Relaxed surfaces of Be4Co3B2 (P-62m)

Miller indices refer to the conventional cell with roughly a = 5.6 Å, c = 2.6 Å. A slab's termination, or an adsorbate's site, needn't be the most stable one. Unless it was free, the lattice is the bulk crystal's, which may come from another functional.

A (11-21) slab (12 B, 24 Be and 18 Co atoms), relaxed in r2SCAN with the first 18 atoms held:
54
Lattice="6.2228 0 0 -1.516 6.0353 0 0 0 24.4951" pbc="T T F"
Be 2.127 2.728 10.819
Co 0.823 1.056 11.007
Co 4.203 3.001 11.201
Co 1.887 4.808 11.201
Be 4.169 5.346 11.279
Be 3.105 0.956 11.541
Be 0.171 3.245 11.541
B 5.239 1.398 11.771
B 0.079 5.421 11.771
Be 3.191 4.091 12.724
Co 1.887 2.419 12.911
Co 4.466 0.136 13.106
Co -0.956 4.365 13.106
Be 0.526 0.674 13.184
Be 4.169 2.32 13.446
Be 1.234 4.609 13.446
B 2.659 0.75 13.676
B 0.079 2.761 13.676
Be 0.247 0.317 6.999
B 3.443 1.695 7.197
Be 1.563 2.451 7.227
Co 3.461 3.681 7.489
Be -0.457 4.23 7.453
Be 4.365 0.009 7.64
Co 2.229 0.128 7.614
Co 5.397 2.018 7.742
B 1.627 4.435 7.681
Be 1.033 1.379 8.916
Co 4.539 5.571 9.042
B 4.715 3.426 9.064
Co 3.302 1.695 9.243
Co 0.585 3.536 9.291
Be 2.879 4.117 9.431
B 4.195 0.039 9.84
Be 5.4 1.733 9.836
Be 0.641 5.786 9.765
Be 4.254 5.458 14.615
Co 2.974 3.817 14.781
Co 5.577 1.481 15.041
Co 0.076 5.771 15.041
Be 1.614 2.063 15.108
Be 5.282 3.681 15.253
Be 2.28 6.021 15.255
B 3.781 2.252 15.693
B 1.252 4.208 15.676
Co 4.018 5.151 16.683
Be 0.627 0.801 16.778
Co 2.71 1.074 16.844
Co 0.383 2.889 16.839
Be 2.662 3.424 17.054
Be 0.207 5.024 17.246
Be 4.829 1.421 17.251
B 4.894 3.571 17.325
B 2.28 5.621 17.33

A (11-21) slab (24 B, 48 Be and 36 Co atoms), relaxed in r2SCAN with the first 40 atoms held:
108
Lattice="6.2228 0 0 3.0321 12.0706 0 0 0 25.4473" pbc="T T F"
B 0.532 1.978 10.819
B 5.691 6.001 10.819
B 2.048 8.013 10.819
B 7.207 12.037 10.819
Be 3.643 3.308 11.771
Be 5.159 9.343 11.771
Co 2.339 4.98 11.959
Co 3.855 11.015 11.959
Be 5.685 0.69 12.231
Co 3.403 1.228 12.154
Co 5.719 3.034 12.154
Be 7.201 6.725 12.231
Co 4.919 7.263 12.154
Co 7.235 9.069 12.154
Be 1.687 2.791 12.494
Be 4.621 5.079 12.494
Be 3.203 8.826 12.494
Be 6.138 11.115 12.494
B 1.595 0.614 12.724
B 6.755 4.638 12.724
B 3.111 6.649 12.724
B 8.271 10.673 12.724
Be 4.707 1.944 13.676
Be 6.223 7.979 13.676
Co 3.403 3.616 13.864
Co 4.919 9.651 13.864
Co 0.56 1.67 14.058
Be 2.042 5.361 14.136
Co 5.982 5.899 14.058
Co 2.076 7.706 14.058
Be 3.558 11.396 14.136
Co 7.499 11.934 14.058
Be 2.75 1.427 14.398
Be 5.685 3.716 14.398
Be 4.266 7.462 14.398
Be 7.201 9.751 14.398
B 1.595 3.274 14.628
B 4.175 5.286 14.628
B 3.111 9.309 14.628
B 5.691 11.321 14.628
Be 6.15 0.038 7.813
Be 7.666 6.073 7.813
B 2.577 2.192 8.176
Be 3.675 3.842 8.188
B 4.093 8.227 8.176
Be 5.191 9.877 8.188
Co 4.606 1.802 8.278
Co 6.122 7.837 8.278
Co 1.327 3.961 8.366
Co 2.843 9.997 8.366
Co 2.004 0.162 8.545
Co 3.52 6.197 8.545
Be 0.659 1.928 8.556
Be 5.785 5.421 8.635
Be 2.175 7.964 8.556
Be 7.301 11.456 8.635
B 5.642 3.451 8.676
B 7.158 9.487 8.676
B 3.422 0.988 9.49
B 4.938 7.023 9.49
Be 2.566 4.707 9.814
Be 4.082 10.742 9.814
Co 5.971 0.339 9.98
Co 7.487 6.374 9.98
Co 2.327 2.529 10.213
Co 4.615 4.43 10.247
Co 3.843 8.565 10.213
Co 6.131 10.466 10.247
Be 4.772 2.143 10.393
Be 6.288 8.179 10.393
Be 6.815 4.147 10.488
Be 8.331 10.182 10.488
Be 1.953 0.368 10.724
Be 3.469 6.403 10.724
Be 5.762 0.612 15.566
Be 7.278 6.648 15.566
Co 4.298 2.238 15.861
Co 5.814 8.273 15.861
Co 1.643 0.382 16.025
Be 3.13 4.171 15.98
Co 7.076 4.564 15.981
Co 3.159 6.417 16.025
Be 4.646 10.206 15.98
Co 8.592 10.599 15.981
Be 5.357 6.017 16.098
Be 6.873 12.052 16.098
Be 6.58 2.421 16.161
Be 8.096 8.456 16.161
B 5.212 3.915 16.464
B 6.729 9.951 16.464
Co 2.062 2.779 17.484
Co 3.578 8.815 17.484
Co 5.439 0.738 17.631
B 3.354 1.18 17.562
Co 6.955 6.773 17.631
B 4.87 7.215 17.562
Be 2.227 5.018 17.717
Be 3.743 11.053 17.717
Co 4.475 5.133 17.76
Co 5.991 11.168 17.76
Be 4.549 2.774 18.045
Be 6.065 8.809 18.045
Be 6.493 4.164 18.089
Be 8.009 10.199 18.089
B 6.528 2.212 18.222
B 8.044 8.248 18.222
Be 1.558 0.819 18.264
Be 3.074 6.854 18.264

A (0001) slab (8 B, 16 Be and 12 Co atoms), relaxed in r2SCAN with the first 18 atoms held:
36
Lattice="5.6661 0 0 -2.8331 4.907 0 0 0 23.0242" pbc="T T F"
Co 1.696 0 9.583
Co -0.848 1.469 9.583
B 2.833 1.636 9.583
B 0 3.271 9.583
Co 1.985 3.438 9.583
Be 0 0 10.869
Be 3.517 0 10.869
Be 1.074 1.861 10.869
Be -1.759 3.046 10.869
Co 1.696 0 12.155
Co -0.848 1.469 12.155
B 2.833 1.636 12.155
B 0 3.271 12.155
Co 1.985 3.438 12.155
Be 0 0 13.442
Be 3.517 0 13.442
Be 1.074 1.861 13.442
Be -1.759 3.046 13.442
Co 1.817 0 7.028
Co -0.909 1.574 7.028
Co 1.924 3.333 7.028
B 2.833 1.636 7.168
B 0 3.271 7.168
Be 0 0 8.163
Be 3.551 0 8.273
Be 1.057 1.832 8.273
Be -1.776 3.075 8.273
Co 1.623 0 14.783
Co -0.812 1.406 14.783
Co 2.021 3.501 14.783
B 2.833 1.636 14.899
B 0 3.271 14.899
Be 3.502 0 15.692
Be 1.082 1.874 15.692
Be -1.751 3.033 15.692
Be 0 0 16.077

A (11-20) slab (16 B, 32 Be and 24 Co atoms), relaxed in r2SCAN with the first 28 atoms held:
72
Lattice="5.1453 0 0 0 9.814 0 0 0 24.6679" pbc="T T F"
Be 0 1.861 10.233
Be 2.573 1.861 10.233
Be 0 7.953 10.233
Be 2.573 7.953 10.233
Co 1.286 0 10.855
Co 3.859 0 10.855
Co 1.286 3.438 11.144
Co 3.859 3.438 11.144
Co 1.286 6.376 11.144
Co 3.859 6.376 11.144
B 1.286 1.636 11.992
B 3.859 1.636 11.992
Be 0 4.907 11.992
Be 2.573 4.907 11.992
B 1.286 8.178 11.992
B 3.859 8.178 11.992
Be 0 0 12.676
Be 2.573 0 12.676
Be 0 3.046 13.066
Be 2.573 3.046 13.066
Be 0 6.768 13.066
Be 2.573 6.768 13.066
Co 1.286 4.907 13.688
Co 3.859 4.907 13.688
Co 1.286 1.469 13.977
Co 3.859 1.469 13.977
Co 1.286 8.345 13.977
Co 3.859 8.345 13.977
Be 0 0 7.147
Be 2.573 0 7.147
Be 0 3.075 7.541
Be 2.572 3.075 7.539
Be 0 6.739 7.539
Be 2.572 6.739 7.541
Co 1.287 4.909 8.023
Co 3.859 4.905 8.023
Co 1.287 1.445 8.322
Co 3.859 1.444 8.322
Co 1.286 8.37 8.322
Co 3.859 8.369 8.322
B 1.288 3.268 9.146
B 3.857 3.265 9.147
B 1.284 6.549 9.148
B 3.861 6.546 9.146
Be 0 0 9.189
Be 2.573 0 9.189
Be 0 4.904 9.83
Be 2.573 4.91 9.83
B 3.553 3.305 14.812
B 0.979 6.509 14.811
B 1.449 3.286 14.855
B 4.017 6.528 14.851
Be 0.139 0 15.066
Be 2.713 0.001 15.069
Be 5.071 4.79 15.49
Be 2.498 5.026 15.491
Be 5.011 2.2 15.581
Be 2.436 7.616 15.581
Co 1.151 3.409 16.837
Co 3.715 3.673 16.76
Co 1.143 6.143 16.76
Co 3.724 6.409 16.834
Co 4.419 0.31 16.919
Co 1.845 9.506 16.921
Be 2.787 1.757 17.018
Be 0.214 8.061 17.015
B 0.923 1.386 17.171
B 3.495 8.431 17.171
B 4.675 2.244 17.478
B 2.102 7.57 17.479
Be 2.434 4.943 17.872
Be 5.005 4.876 17.872

A (10-10) slab (12 B, 24 Be and 18 Co atoms), relaxed in r2SCAN with the first 18 atoms held:
54
Lattice="5.1453 0 0 0 5.6661 0 0 0 27.2723" pbc="T T F"
Co 1.286 1.137 11.917
Co 3.859 1.137 11.917
Be 0 2.833 11.917
Be 2.573 2.833 11.917
Be 0 4.982 11.917
Be 2.573 4.982 11.917
Co 1.286 3.681 13.386
Co 3.859 3.681 13.386
B 1.286 0 13.553
B 3.859 0 13.553
Be 0 1.759 13.778
Be 2.573 1.759 13.778
Be 0 4.592 14.963
Be 2.573 4.592 14.963
B 1.286 2.833 15.188
B 3.859 2.833 15.188
Co 1.286 0.848 15.355
Co 3.859 0.848 15.355
Be 0.001 5.649 6.853
Be 2.572 5.649 6.853
Co 1.286 3.969 7.148
Co 3.859 3.97 7.147
Be 0 2.23 7.187
Be 2.573 2.23 7.187
Co 1.286 0.856 8.402
Co 3.859 0.855 8.4
B 1.286 2.874 8.703
B 3.859 2.876 8.702
Be 0 4.62 8.867
Be 2.573 4.62 8.867
Be 2.574 1.744 10.04
Be 5.144 1.744 10.04
B 1.286 0.007 10.257
B 3.859 0.006 10.254
Co 1.286 3.693 10.482
Co 3.859 3.694 10.481
Co 1.286 3.931 16.789
Co 3.859 4.029 16.783
Be 0.113 0.063 16.887
Be 2.459 0.063 16.887
Be 0.003 2.155 16.893
Be 2.57 2.155 16.893
Co 3.859 0.829 18.358
B 3.859 2.828 18.43
Be 0.057 4.459 18.486
Be 2.515 4.459 18.486
B 1.286 2.833 18.615
Co 1.286 0.785 18.959
B 2.9 0.003 20.008
B 4.818 0.003 20.008
Be 2.663 2.116 19.994
Be 5.055 2.116 19.994
Co 3.859 3.955 20.043
Co 1.286 4.129 20.142

A (30-32) slab (22 B, 44 Be and 33 Co atoms), relaxed in r2SCAN with the first 31 atoms held:
99
Lattice="5.6661 0 0 0 12.4852 0 0 0 24.4095" pbc="T T F"
Co 4.818 3.54 10.286
Be 3.907 5.575 10.322
Be 1.074 4.643 11.054
Co 1.985 6.678 11.09
Co 1.696 2.385 11.194
B 0 6.547 11.194
Be 0.684 8.628 11.194
Be 2.833 8.628 11.194
B 0 10.709 11.194
Be 1.074 0.128 11.333
Co 1.985 10.578 11.297
Co 4.818 1.231 12.102
Be 3.907 11.681 12.066
B 2.833 1.1 12.205
Be 0 3.181 12.205
Be 3.517 3.181 12.205
B 2.833 5.261 12.205
Co 4.529 9.423 12.205
Co 4.818 5.13 12.308
Be 3.907 7.165 12.344
Be 1.074 6.234 13.077
Co 1.985 8.269 13.113
Co 1.696 3.976 13.216
B 0 8.138 13.216
Be 0.684 10.218 13.216
Be 2.833 10.218 13.216
B 0 12.299 13.216
Co 1.985 12.168 13.319
Be 1.074 1.718 13.355
Be 3.907 0.786 14.088
Co 4.818 2.821 14.124
Be 2.868 5.509 7.01
Co 1.991 3.499 7.172
Be 0.659 5.347 7.184
B 0.127 7.25 7.214
Be 1.132 1.53 7.273
B 0.15 3.26 7.283
Co 1.986 7.447 7.335
Be 0.664 9.249 7.275
B 2.664 9.39 7.295
Co 1.882 11.137 7.617
Be 4.171 8.274 7.748
Be 5.623 12.299 7.933
B 2.906 2.012 8.02
Be 3.525 0.092 8.063
Be 3.985 3.936 8.214
Co 4.51 6.194 8.171
Co 4.348 10.373 8.196
Co 4.849 1.892 8.283
Co 2.053 5.112 9.046
Co 1.717 0.679 9.149
Be 1.178 3.028 9.123
B 0.015 4.857 9.073
B 5.624 9.058 9.143
Be 0.709 7.043 9.207
Be 2.843 7.106 9.169
Co 2.003 9.157 9.223
Be 0.752 10.973 9.395
B 2.762 11.279 9.367
Co 4.699 12.132 10.025
Be 0.004 1.561 10.178
Be 3.5 1.661 10.199
B 2.857 3.687 10.18
Co 4.535 7.828 10.187
Be 4.021 10.068 10.241
B 2.857 2.674 14.23
Be 3.5 4.701 14.211
Be 0.004 4.8 14.232
Be 4.021 8.778 14.168
Co 4.535 11.018 14.222
Co 4.699 6.714 14.384
B 2.762 7.568 15.043
Be 0.752 7.873 15.015
Co 2.003 9.689 15.187
Be 2.843 11.741 15.24
Be 0.709 11.803 15.203
B 0.015 1.504 15.337
Be 1.178 3.333 15.287
Co 1.717 5.682 15.26
B 5.624 9.789 15.267
Co 2.053 1.249 15.363
Co 4.849 4.469 16.126
Co 4.51 0.167 16.238
Be 3.985 2.425 16.196
Co 4.348 8.474 16.214
Be 3.525 6.269 16.347
B 2.906 4.35 16.389
Be 5.623 6.547 16.477
Be 4.171 10.572 16.662
Co 1.882 7.709 16.793
B 0.15 3.101 17.126
Be 1.132 4.831 17.137
B 2.664 9.457 17.114
Be 0.664 9.597 17.135
Co 1.986 11.4 17.074
Be 0.659 1.014 17.226
Co 1.991 2.862 17.238
B 0.127 11.596 17.195
Be 2.868 0.852 17.4
